Relaxed structures from a DFT study of these cases:
- a 2-atom In cluster on Si(111), with one H on each top Si atom
- a single In adatom on Si(111), with one H on each top Si atom
- a 3-atom In cluster on Si(111), with one H on each top Si atom
- a 4-atom In cluster on Si(111), with one H on each top Si atom
- a 5-atom In cluster on Si(111), with one H on each top Si atom
- a 6-atom In cluster on Si(111), with one H on each top Si atom

They can include metastable forms and reference structures, such as a clean host or a free molecule. Learned potentials proposed many of the starting structures, and made any amorphous part.

A slab (H18In6Si54), relaxed in r2SCAN+rVV10 with the first 27 atoms held:
78
Lattice="11.531 0 0 -5.7655 9.9861 0 0 0 28.5" pbc="T T F"
H 1.922 1.11 2
H 5.766 1.11 2
H 9.609 1.11 2
H 0 4.438 2
H 3.844 4.438 2
H 7.687 4.438 2
H -1.922 7.767 2
H 1.922 7.767 2
H 5.766 7.767 2
Si 1.922 1.11 3.496
Si 5.766 1.11 3.496
Si 9.609 1.11 3.496
Si 0 4.438 3.496
Si 3.844 4.438 3.496
Si 7.687 4.438 3.496
Si -1.922 7.767 3.496
Si 1.922 7.767 3.496
Si 5.766 7.767 3.496
Si 0 0 4.28
Si 3.844 0 4.28
Si 7.687 0 4.28
Si -1.922 3.329 4.28
Si 1.922 3.329 4.28
Si 5.766 3.329 4.28
Si -3.844 6.657 4.28
Si 0 6.657 4.28
Si 3.844 6.657 4.28
Si 3.843 0.001 6.64
Si 7.679 0.005 6.639
Si 11.528 0.001 6.631
Si 1.925 3.327 6.634
Si 5.764 3.329 6.64
Si 9.6 3.324 6.627
Si 0 6.668 6.627
Si 3.841 6.659 6.631
Si 7.681 6.661 6.632
Si -0.007 2.226 7.411
Si 3.844 2.219 7.447
Si 7.68 2.222 7.45
Si -1.922 5.548 7.389
Si 1.913 5.551 7.412
Si 5.758 5.551 7.432
Si -3.85 8.881 7.431
Si -0.006 8.882 7.449
Si 3.837 8.88 7.419
Si -1.928 5.551 9.726
Si -0.016 2.235 9.761
Si 3.833 2.225 9.814
Si 7.668 2.236 9.819
Si 1.9 5.554 9.761
Si 5.755 5.559 9.789
Si -3.858 8.881 9.789
Si -0.024 8.884 9.818
Si 3.833 8.883 9.771
Si 1.89 1.122 10.541
Si 9.602 1.117 10.535
Si -0.023 4.452 10.535
Si 3.817 4.46 10.541
Si 7.692 4.476 10.543
Si -1.951 7.745 10.543
Si 1.912 7.769 10.535
Si 5.751 1.118 10.603
Si 5.746 7.779 10.557
H 1.845 1.147 12.042
H 9.634 1.106 12.038
H -0.037 4.459 12.032
H 3.772 4.486 12.042
H 7.751 4.553 12.032
H -1.989 7.656 12.032
H 1.937 7.748 12.038
H 5.749 1.117 12.132
H 5.737 7.784 12.054
In 3.675 0.397 14.049
In 5.346 3.275 14.04
In 7.805 1.85 14.068
In 0.37 8.959 14.067
In 7.007 0.391 16.424
In 4.478 1.861 16.406

A slab (H18In6Si54), relaxed in r2SCAN+rVV10 with the first 27 atoms held:
78
Lattice="11.531 0 0 -5.7655 9.9861 0 0 0 28.5" pbc="T T F"
H 1.922 1.11 2
H 5.766 1.11 2
H 9.609 1.11 2
H 0 4.438 2
H 3.844 4.438 2
H 7.687 4.438 2
H -1.922 7.767 2
H 1.922 7.767 2
H 5.766 7.767 2
Si 1.922 1.11 3.496
Si 5.766 1.11 3.496
Si 9.609 1.11 3.496
Si 0 4.438 3.496
Si 3.844 4.438 3.496
Si 7.687 4.438 3.496
Si -1.922 7.767 3.496
Si 1.922 7.767 3.496
Si 5.766 7.767 3.496
Si 0 0 4.28
Si 3.844 0 4.28
Si 7.687 0 4.28
Si -1.922 3.329 4.28
Si 1.922 3.329 4.28
Si 5.766 3.329 4.28
Si -3.844 6.657 4.28
Si 0 6.657 4.28
Si 3.844 6.657 4.28
Si -1.92 3.326 6.625
Si 1.916 3.334 6.626
Si 5.775 3.338 6.628
Si 0.002 6.653 6.629
Si 3.841 6.652 6.635
Si 7.687 6.656 6.628
Si -1.916 9.979 6.62
Si 1.924 9.979 6.631
Si 5.765 9.981 6.63
Si 0 2.215 7.411
Si 3.847 2.219 7.365
Si 7.691 2.215 7.409
Si -1.922 5.543 7.404
Si 1.919 5.546 7.43
Si 5.767 5.553 7.431
Si -3.836 8.877 7.404
Si 0.001 8.872 7.416
Si 3.846 8.87 7.423
Si 3.846 2.222 9.701
Si -0.007 2.216 9.763
Si 7.697 2.205 9.765
Si -1.921 5.537 9.753
Si 1.916 5.538 9.794
Si 5.763 5.557 9.797
Si -3.832 8.87 9.754
Si 0.004 8.852 9.773
Si 3.848 8.867 9.776
Si 1.941 1.114 10.473
Si 5.751 1.107 10.472
Si 9.614 1.096 10.544
Si -0.01 4.428 10.538
Si 3.846 4.416 10.507
Si 7.685 4.425 10.511
Si -1.924 7.748 10.526
Si 1.931 7.758 10.548
Si 5.781 7.784 10.543
H 9.609 1.105 12.04
H 1.917 1.227 12.005
H 5.69 1.188 12.01
H 3.929 3.995 12.019
H -0.028 4.418 12.037
H 7.736 4.392 12.028
H -1.938 7.733 12.025
H 1.902 7.777 12.044
H 5.83 7.827 12.036
In 3.91 5.703 13.439
In 2.296 3.261 13.824
In -0.116 9.537 13.8
In 5.37 2.571 13.911
In 2.622 0.331 13.981
In 6.913 5.198 14.074

A slab (H18In6Si54), relaxed in r2SCAN+rVV10 with the first 27 atoms held:
78
Lattice="11.531 0 0 -5.7655 9.9861 0 0 0 28.5" pbc="T T F"
H 1.922 1.11 2
H 5.766 1.11 2
H 9.609 1.11 2
H 0 4.438 2
H 3.844 4.438 2
H 7.687 4.438 2
H -1.922 7.767 2
H 1.922 7.767 2
H 5.766 7.767 2
Si 1.922 1.11 3.496
Si 5.766 1.11 3.496
Si 9.609 1.11 3.496
Si 0 4.438 3.496
Si 3.844 4.438 3.496
Si 7.687 4.438 3.496
Si -1.922 7.767 3.496
Si 1.922 7.767 3.496
Si 5.766 7.767 3.496
Si 0 0 4.28
Si 3.844 0 4.28
Si 7.687 0 4.28
Si -1.922 3.329 4.28
Si 1.922 3.329 4.28
Si 5.766 3.329 4.28
Si -3.844 6.657 4.28
Si 0 6.657 4.28
Si 3.844 6.657 4.28
Si 3.846 0.005 6.631
Si 7.683 0.006 6.629
Si 11.526 0 6.631
Si -1.922 3.327 6.623
Si 1.931 3.325 6.629
Si 5.765 3.33 6.63
Si -0.002 6.657 6.619
Si 3.84 6.661 6.631
Si 7.685 6.66 6.63
Si 0.004 2.223 7.406
Si 3.85 2.221 7.434
Si 7.689 2.227 7.412
Si -1.921 5.546 7.4
Si 1.916 5.546 7.404
Si 5.762 5.55 7.416
Si -3.845 8.881 7.412
Si -0.001 8.869 7.404
Si 3.836 8.881 7.422
Si 0.005 8.892 9.746
Si 0.002 2.228 9.759
Si 3.903 2.18 9.801
Si 7.641 2.188 9.766
Si -1.926 5.538 9.751
Si 1.91 5.547 9.755
Si 5.757 5.559 9.775
Si -3.855 8.88 9.768
Si 3.831 8.875 9.779
Si 1.935 1.121 10.503
Si 9.597 1.125 10.49
Si -0.006 4.441 10.535
Si 3.834 4.424 10.487
Si 7.678 4.421 10.487
Si -1.92 7.769 10.478
Si 1.905 7.762 10.532
Si 5.756 7.777 10.546
Si 5.788 1.059 10.642
H 1.875 1.095 12.031
H 9.652 1.139 12.01
H -0.022 4.446 12.033
H 3.77 4.521 12.009
H 7.732 4.48 12.011
H -1.933 7.723 12
H 1.89 7.755 12.03
H 5.756 7.78 12.043
H 5.726 2.93 12.918
In 5.964 0.927 13.252
In 2.97 1.115 14.027
In 4.293 3.788 14.049
In 7.311 3.81 14.148
In 8.877 1.132 14.188
In -1.668 8.366 14.237

A slab (H18In6Si54), relaxed in r2SCAN+rVV10 with the first 27 atoms held:
78
Lattice="11.531 0 0 -5.7655 9.9861 0 0 0 28.5" pbc="T T F"
H 1.922 1.11 2
H 5.766 1.11 2
H 9.609 1.11 2
H 0 4.438 2
H 3.844 4.438 2
H 7.687 4.438 2
H -1.922 7.767 2
H 1.922 7.767 2
H 5.766 7.767 2
Si 1.922 1.11 3.496
Si 5.766 1.11 3.496
Si 9.609 1.11 3.496
Si 0 4.438 3.496
Si 3.844 4.438 3.496
Si 7.687 4.438 3.496
Si -1.922 7.767 3.496
Si 1.922 7.767 3.496
Si 5.766 7.767 3.496
Si 0 0 4.28
Si 3.844 0 4.28
Si 7.687 0 4.28
Si -1.922 3.329 4.28
Si 1.922 3.329 4.28
Si 5.766 3.329 4.28
Si -3.844 6.657 4.28
Si 0 6.657 4.28
Si 3.844 6.657 4.28
Si 0.005 0.002 6.625
Si 3.844 -0.001 6.626
Si 7.684 0.008 6.618
Si -1.922 3.331 6.635
Si 1.922 3.329 6.627
Si 5.771 3.333 6.634
Si 3.85 6.65 6.621
Si -3.842 6.655 6.636
Si -0.005 6.653 6.631
Si 0.002 2.221 7.414
Si 3.846 2.22 7.403
Si 7.689 2.221 7.424
Si -1.925 5.545 7.441
Si 1.925 5.55 7.401
Si 5.769 5.548 7.433
Si -3.84 8.876 7.415
Si 0.005 8.877 7.396
Si 3.838 8.874 7.362
Si 3.847 2.219 9.75
Si 1.928 5.556 9.748
Si 0.014 8.875 9.741
Si 3.84 8.873 9.689
Si 0.008 2.218 9.766
Si 7.704 2.219 9.785
Si -1.915 5.548 9.809
Si 5.777 5.561 9.798
Si -3.838 8.881 9.768
Si 1.931 1.113 10.526
Si 5.769 1.106 10.495
Si 9.627 1.078 10.498
Si 0.022 4.438 10.527
Si 3.844 4.438 10.502
Si -1.905 7.784 10.521
Si 1.939 7.775 10.502
Si 5.748 7.801 10.503
Si 7.69 4.435 10.569
H 9.66 0.974 11.986
H 1.939 1.118 12.022
H 5.759 1.101 12.006
H 0.071 4.448 12.025
H 3.832 4.427 12.013
H -1.86 7.822 12.02
H 1.959 7.791 11.998
H 5.667 7.899 11.988
H 7.65 4.366 12.101
In 7.823 6.373 13.77
In 9.418 3.436 13.867
In 6.914 2.117 14.19
In 5.338 5.023 14.163
In -2.497 5.193 16.142
In 6.494 3.807 16.502

A slab (H18In6Si54), relaxed in r2SCAN+rVV10 with the first 27 atoms held:
78
Lattice="11.531 0 0 -5.7655 9.9861 0 0 0 28.5" pbc="T T F"
H 1.922 1.11 2
H 5.766 1.11 2
H 9.609 1.11 2
H 0 4.438 2
H 3.844 4.438 2
H 7.687 4.438 2
H -1.922 7.767 2
H 1.922 7.767 2
H 5.766 7.767 2
Si 1.922 1.11 3.496
Si 5.766 1.11 3.496
Si 9.609 1.11 3.496
Si 0 4.438 3.496
Si 3.844 4.438 3.496
Si 7.687 4.438 3.496
Si -1.922 7.767 3.496
Si 1.922 7.767 3.496
Si 5.766 7.767 3.496
Si 0 0 4.28
Si 3.844 0 4.28
Si 7.687 0 4.28
Si -1.922 3.329 4.28
Si 1.922 3.329 4.28
Si 5.766 3.329 4.28
Si -3.844 6.657 4.28
Si 0 6.657 4.28
Si 3.844 6.657 4.28
Si 0 0.001 6.627
Si 3.844 0.001 6.627
Si 7.687 0.007 6.631
Si 1.922 3.324 6.626
Si 5.768 3.33 6.637
Si 9.607 3.329 6.636
Si -0.008 6.657 6.619
Si 3.853 6.656 6.619
Si 7.687 6.652 6.634
Si -0.001 2.218 7.418
Si 3.846 2.218 7.419
Si 7.687 2.224 7.443
Si -1.922 5.546 7.428
Si 5.767 5.546 7.434
Si 1.922 5.555 7.364
Si -3.843 8.875 7.405
Si 0.001 8.874 7.4
Si 3.842 8.874 7.399
Si 1.922 5.554 9.691
Si 0.005 8.866 9.746
Si 3.838 8.866 9.745
Si 0.003 2.215 9.771
Si 3.842 2.215 9.772
Si 7.688 2.215 9.811
Si -1.914 5.537 9.79
Si 5.759 5.537 9.798
Si -3.844 8.876 9.753
Si 1.922 1.102 10.53
Si 5.757 1.088 10.527
Si 9.618 1.088 10.527
Si 0.037 4.442 10.505
Si 3.806 4.442 10.507
Si -1.921 7.768 10.506
Si 1.922 7.75 10.504
Si 5.764 7.771 10.507
Si 7.69 4.441 10.57
H 5.744 1.027 12.026
H 9.632 1.028 12.026
H 1.922 1.093 12.027
H 0.149 4.469 11.991
H 3.687 4.468 11.994
H 1.922 7.725 12
H -1.921 7.784 12.014
H 5.764 7.792 12.015
H 7.717 4.507 12.101
In 6.021 3.381 13.759
In 9.377 3.372 13.796
In -2.182 6.192 14.236
In 6.052 6.199 14.219
In 7.678 2.802 16.078
In 7.681 5.678 16.538

A slab (H18In6Si54), relaxed in r2SCAN+rVV10 with the first 27 atoms held:
78
Lattice="11.531 0 0 -5.7655 9.9861 0 0 0 28.5" pbc="T T F"
H 1.922 1.11 2
H 5.766 1.11 2
H 9.609 1.11 2
H 0 4.438 2
H 3.844 4.438 2
H 7.687 4.438 2
H -1.922 7.767 2
H 1.922 7.767 2
H 5.766 7.767 2
Si 1.922 1.11 3.496
Si 5.766 1.11 3.496
Si 9.609 1.11 3.496
Si 0 4.438 3.496
Si 3.844 4.438 3.496
Si 7.687 4.438 3.496
Si -1.922 7.767 3.496
Si 1.922 7.767 3.496
Si 5.766 7.767 3.496
Si 0 0 4.28
Si 3.844 0 4.28
Si 7.687 0 4.28
Si -1.922 3.329 4.28
Si 1.922 3.329 4.28
Si 5.766 3.329 4.28
Si -3.844 6.657 4.28
Si 0 6.657 4.28
Si 3.844 6.657 4.28
Si 0.003 0 6.631
Si 3.848 0.001 6.63
Si 7.686 0.001 6.629
Si 1.92 3.332 6.619
Si 5.768 3.324 6.631
Si 9.601 3.322 6.627
Si -3.843 6.661 6.631
Si -0.002 6.661 6.623
Si 3.846 6.658 6.63
Si 0 2.224 7.4
Si 3.836 2.225 7.402
Si 7.686 2.213 7.433
Si -1.921 5.543 7.402
Si 5.769 5.545 7.413
Si 1.918 5.55 7.401
Si -3.84 8.88 7.423
Si 0.004 8.873 7.415
Si 3.844 8.878 7.415
Si 0.002 2.227 9.749
Si 3.852 2.207 9.744
Si 7.622 2.189 9.798
Si -1.918 5.545 9.752
Si 1.912 5.557 9.752
Si 5.771 5.556 9.77
Si -3.843 8.888 9.782
Si -0.008 8.936 9.769
Si 3.852 8.877 9.774
Si 1.923 1.127 10.53
Si 9.599 1.125 10.485
Si -0.001 4.44 10.526
Si 3.841 4.435 10.477
Si 7.691 4.423 10.498
Si -1.905 7.77 10.491
Si 1.907 7.785 10.491
Si 5.772 7.77 10.547
Si 5.709 1.121 10.642
H 1.922 1.148 12.029
H 9.717 1.127 12.006
H 0.002 4.439 12.023
H 3.807 4.471 11.999
H 7.713 4.496 12.026
H -1.919 7.708 12.012
H 1.931 7.714 12.015
H 5.763 7.763 12.044
H 7.364 0.258 12.902
In 5.509 1.057 13.252
In 8.817 1.07 14.044
In 7.179 3.556 14.016
In 1.542 8.451 14.146
In 4.253 3.94 14.221
In -1.567 8.427 14.179

A slab (H18In6Si54), relaxed in PBEsol with the first 27 atoms held:
78
Lattice="11.531 0 0 -5.7655 9.9861 0 0 0 28.5" pbc="T T F"
H 1.922 1.11 2
H 5.766 1.11 2
H 9.609 1.11 2
H 0 4.438 2
H 3.844 4.438 2
H 7.687 4.438 2
H -1.922 7.767 2
H 1.922 7.767 2
H 5.766 7.767 2
Si 1.922 1.11 3.496
Si 5.766 1.11 3.496
Si 9.609 1.11 3.496
Si 0 4.438 3.496
Si 3.844 4.438 3.496
Si 7.687 4.438 3.496
Si -1.922 7.767 3.496
Si 1.922 7.767 3.496
Si 5.766 7.767 3.496
Si 0 0 4.28
Si 3.844 0 4.28
Si 7.687 0 4.28
Si -1.922 3.329 4.28
Si 1.922 3.329 4.28
Si 5.766 3.329 4.28
Si -3.844 6.657 4.28
Si 0 6.657 4.28
Si 3.844 6.657 4.28
Si -0.003 0.008 6.628
Si 3.848 0.007 6.623
Si 7.696 0.001 6.626
Si -1.916 3.321 6.629
Si 1.918 3.33 6.63
Si 5.771 3.334 6.627
Si 7.681 6.646 6.615
Si 0.009 6.657 6.619
Si 3.852 6.65 6.632
Si 0.004 2.22 7.442
Si 3.848 2.23 7.403
Si 7.687 2.218 7.417
Si 1.925 5.548 7.412
Si 5.771 5.541 7.438
Si -1.919 5.55 7.373
Si -3.842 8.867 7.363
Si 0.004 8.878 7.391
Si 3.848 8.872 7.413
Si -1.921 5.535 9.71
Si -3.853 8.848 9.694
Si 0.008 8.876 9.737
Si 0.01 2.217 9.815
Si 7.695 2.216 9.777
Si 3.852 2.277 9.755
Si 1.944 5.534 9.758
Si 5.713 5.51 9.805
Si 3.845 8.868 9.763
Si 1.964 1.073 10.444
Si -1.923 7.761 10.449
Si 5.747 1.11 10.495
Si 9.612 1.096 10.539
Si 7.694 4.445 10.502
Si -0.001 4.459 10.512
Si 1.92 7.755 10.513
Si 5.768 7.754 10.513
Si 3.797 4.439 10.69
H 2.451 0.86 11.945
H 5.742 1.015 12.036
H -0.044 4.517 12.022
H 7.851 4.464 12.022
H -1.938 7.798 11.987
H 1.912 7.758 12.022
H 5.808 7.819 12.025
H 9.593 1.09 12.051
H 5.704 3.511 12.834
In 4.594 5.224 13.221
In 2.356 3.368 13.259
In 0.942 0.845 13.445
In -2.274 9.239 13.92
In 4.919 1.869 14.076
In 7.091 4.089 14.327

A slab (H18In6Si54), relaxed in rev-vdW-DF2 with the first 27 atoms held:
78
Lattice="11.531 0 0 -5.7655 9.9861 0 0 0 28.5" pbc="T T F"
H 1.922 1.11 2
H 5.766 1.11 2
H 9.609 1.11 2
H 0 4.438 2
H 3.844 4.438 2
H 7.687 4.438 2
H -1.922 7.767 2
H 1.922 7.767 2
H 5.766 7.767 2
Si 1.922 1.11 3.496
Si 5.766 1.11 3.496
Si 9.609 1.11 3.496
Si 0 4.438 3.496
Si 3.844 4.438 3.496
Si 7.687 4.438 3.496
Si -1.922 7.767 3.496
Si 1.922 7.767 3.496
Si 5.766 7.767 3.496
Si 0 0 4.28
Si 3.844 0 4.28
Si 7.687 0 4.28
Si -1.922 3.329 4.28
Si 1.922 3.329 4.28
Si 5.766 3.329 4.28
Si -3.844 6.657 4.28
Si 0 6.657 4.28
Si 3.844 6.657 4.28
Si -1.921 3.326 6.633
Si 1.915 3.334 6.634
Si 5.775 3.339 6.637
Si 0.004 6.652 6.636
Si 3.841 6.651 6.644
Si 7.687 6.655 6.635
Si -1.917 9.982 6.628
Si 1.924 9.98 6.64
Si 5.764 9.981 6.638
Si -0.001 2.215 7.427
Si 3.846 2.222 7.386
Si 7.69 2.215 7.428
Si -1.922 5.544 7.419
Si -3.837 8.877 7.417
Si -0.001 8.871 7.428
Si 3.844 8.87 7.441
Si 1.919 5.545 7.45
Si 5.767 5.554 7.451
Si 3.844 2.224 9.731
Si -0.009 2.215 9.786
Si 7.693 2.201 9.793
Si -1.921 5.535 9.776
Si 1.921 5.534 9.821
Si 5.76 5.553 9.825
Si 0.001 8.849 9.79
Si -3.835 8.869 9.771
Si 3.845 8.866 9.802
Si 1.937 1.111 10.506
Si 5.746 1.101 10.508
Si 7.685 4.424 10.542
Si 9.612 1.096 10.578
Si -0.009 4.428 10.569
Si 3.848 4.414 10.561
Si -1.928 7.748 10.553
Si 1.927 7.755 10.578
Si 5.78 7.784 10.572
H 1.907 1.218 12.048
H 9.611 1.106 12.085
H 5.679 1.16 12.057
H 3.959 4 12.087
H -0.023 4.414 12.08
H 7.744 4.392 12.07
H -1.941 7.745 12.064
H 1.89 7.78 12.085
H 5.834 7.827 12.076
In 3.947 5.787 13.486
In 2.265 3.314 13.871
In -0.123 9.47 13.895
In 5.375 2.559 13.985
In 2.546 0.316 14.064
In 6.991 5.198 14.165

A slab (H18In6Si54), relaxed in PBEsol with the first 27 atoms held:
78
Lattice="11.531 0 0 -5.7655 9.9861 0 0 0 28.5" pbc="T T F"
H 1.922 1.11 2
H 5.766 1.11 2
H 9.609 1.11 2
H 0 4.438 2
H 3.844 4.438 2
H 7.687 4.438 2
H -1.922 7.767 2
H 1.922 7.767 2
H 5.766 7.767 2
Si 1.922 1.11 3.496
Si 5.766 1.11 3.496
Si 9.609 1.11 3.496
Si 0 4.438 3.496
Si 3.844 4.438 3.496
Si 7.687 4.438 3.496
Si -1.922 7.767 3.496
Si 1.922 7.767 3.496
Si 5.766 7.767 3.496
Si 0 0 4.28
Si 3.844 0 4.28
Si 7.687 0 4.28
Si -1.922 3.329 4.28
Si 1.922 3.329 4.28
Si 5.766 3.329 4.28
Si -3.844 6.657 4.28
Si 0 6.657 4.28
Si 3.844 6.657 4.28
Si 0 0.001 6.624
Si 3.844 0.002 6.624
Si 7.687 0.012 6.63
Si 1.923 3.322 6.623
Si 5.77 3.33 6.635
Si 9.605 3.328 6.634
Si -0.01 6.657 6.613
Si 3.855 6.657 6.614
Si 7.687 6.65 6.63
Si 1.923 5.556 7.346
Si -0.002 2.217 7.413
Si 3.847 2.218 7.415
Si -1.921 5.546 7.42
Si 5.766 5.547 7.427
Si -3.843 8.873 7.398
Si 0.002 8.873 7.391
Si 3.842 8.874 7.391
Si 7.688 2.226 7.454
Si 1.923 5.552 9.667
Si -3.843 8.87 9.742
Si 0.007 8.861 9.734
Si 3.835 8.862 9.735
Si 0.004 2.212 9.764
Si 3.841 2.213 9.767
Si 7.687 2.218 9.826
Si -1.916 5.524 9.778
Si 5.762 5.525 9.789
Si 1.922 1.095 10.519
Si 5.754 1.082 10.519
Si 9.621 1.085 10.518
Si 0.041 4.44 10.492
Si 3.802 4.44 10.497
Si 1.921 7.743 10.487
Si -1.919 7.757 10.485
Si 5.762 7.76 10.485
Si 7.69 4.444 10.587
H 5.731 1.008 12.035
H 9.647 1.018 12.034
H 1.921 1.081 12.027
H 0.168 4.476 11.991
H 3.663 4.478 11.994
H -1.919 7.743 12.016
H 1.921 7.713 11.994
H 5.763 7.753 12.015
H 7.733 4.612 12.15
In 6.053 3.324 13.416
In 9.346 3.308 13.471
In 6.08 6.122 13.944
In -2.205 6.109 13.97
In 7.663 2.671 15.764
In 7.674 5.533 16.278

A slab (H18In6Si54), relaxed in rev-vdW-DF2 with the first 27 atoms held:
78
Lattice="11.531 0 0 -5.7655 9.9861 0 0 0 28.5" pbc="T T F"
H 1.922 1.11 2
H 5.766 1.11 2
H 9.609 1.11 2
H 0 4.438 2
H 3.844 4.438 2
H 7.687 4.438 2
H -1.922 7.767 2
H 1.922 7.767 2
H 5.766 7.767 2
Si 1.922 1.11 3.496
Si 5.766 1.11 3.496
Si 9.609 1.11 3.496
Si 0 4.438 3.496
Si 3.844 4.438 3.496
Si 7.687 4.438 3.496
Si -1.922 7.767 3.496
Si 1.922 7.767 3.496
Si 5.766 7.767 3.496
Si 0 0 4.28
Si 3.844 0 4.28
Si 7.687 0 4.28
Si -1.922 3.329 4.28
Si 1.922 3.329 4.28
Si 5.766 3.329 4.28
Si -3.844 6.657 4.28
Si 0 6.657 4.28
Si 3.844 6.657 4.28
Si 0 0.001 6.635
Si 3.844 0.001 6.635
Si 7.687 0.007 6.639
Si 1.922 3.324 6.635
Si 5.768 3.33 6.644
Si 9.607 3.329 6.643
Si -0.008 6.657 6.628
Si 3.853 6.657 6.628
Si 7.687 6.653 6.641
Si -0.002 2.218 7.434
Si 3.846 2.218 7.434
Si -1.923 5.546 7.445
Si 5.767 5.546 7.448
Si 1.922 5.555 7.386
Si -3.843 8.875 7.423
Si 0.002 8.874 7.419
Si 3.842 8.874 7.419
Si 7.687 2.224 7.458
Si 1.922 5.555 9.722
Si 0.002 2.215 9.794
Si 3.842 2.215 9.794
Si 7.687 2.216 9.832
Si -1.917 5.537 9.813
Si 5.761 5.537 9.817
Si -3.843 8.877 9.777
Si 0.005 8.867 9.773
Si 3.838 8.867 9.773
Si 0.033 4.441 10.536
Si 3.811 4.441 10.538
Si -1.921 7.768 10.539
Si 1.922 7.752 10.542
Si 5.765 7.769 10.539
Si 1.922 1.103 10.562
Si 5.758 1.09 10.559
Si 9.617 1.091 10.56
Si 7.689 4.441 10.603
H 0.127 4.464 12.037
H 3.713 4.463 12.038
H 1.922 7.728 12.049
H 5.746 1.04 12.069
H 9.629 1.042 12.069
H 1.922 1.095 12.069
H 7.703 4.5 12.143
H -1.922 7.78 12.057
H 5.766 7.784 12.058
In 5.969 3.402 13.873
In 9.427 3.409 13.889
In -2.128 6.287 14.374
In 5.975 6.279 14.366
In 7.689 2.843 16.209
In 7.682 5.752 16.7
